Relaxed crystal structures

Y3Ni (Pnma), relaxed in r2SCAN:
{"group": "Pnma", "cell": {"a": 6.873, "b": 9.8, "c": 6.333}, "sites": [["Y", "4c", 0.0378, 0.25, 0.1462], ["Y", "8d", 0.1702, 0.0686, 0.6804], ["Ni", "4c", 0.3839, 0.25, 0.9436]]}

Pr3Ni (Pnma), relaxed in r2SCAN:
{"group": "Pnma", "cell": {"a": 7.067, "b": 10.141, "c": 6.609}, "sites": [["Pr", "4c", 0.0351, 0.25, 0.1454], ["Pr", "8d", 0.1714, 0.0683, 0.6778], ["Ni", "4c", 0.3856, 0.25, 0.935]]}

V3Ni (Pm-3n), relaxed in r2SCAN:
{"group": "Pm-3n", "cell": {"a": 4.641}, "sites": [["V", "6c", 0.25, 0, 0.5], ["Ni", "2a", 0, 0, 0]]}

NiBe3 (I4/mmm), relaxed in r2SCAN:
{"group": "I4/mmm", "cell": {"a": 3.129, "c": 6.821}, "sites": [["Ni", "2a", 0, 0, 0], ["Be", "2b", 0, 0, 0.5], ["Be", "4d", 0, 0.5, 0.25]]}

Tc3Ni (P63/mmc), relaxed in r2SCAN:
{"group": "P6_3/mmc", "cell": {"a": 5.325, "c": 4.292}, "sites": [["Tc", "6h", 0.8336, 0.6672, 0.25], ["Ni", "2c", "1/3", "2/3", 0.25]]}

NiSb3 (Im-3), relaxed in r2SCAN:
{"group": "Im-3", "cell": {"a": 9.187}, "sites": [["Ni", "8c", 0.25, 0.25, 0.25], ["Sb", "24g", 0, 0.1585, 0.3373]]}

CoSb3 (Im-3), relaxed in r2SCAN:
{"group": "Im-3", "cell": {"a": 9.056}, "sites": [["Co", "8c", 0.25, 0.25, 0.25], ["Sb", "24g", 0, 0.1586, 0.334]]}

Sb (R-3m), relaxed in r2SCAN:
{"group": "R-3m", "cell": {"a": 4.34, "c": 11.615}, "sites": [["Sb", "6c", 0, 0, 0.2314]]}
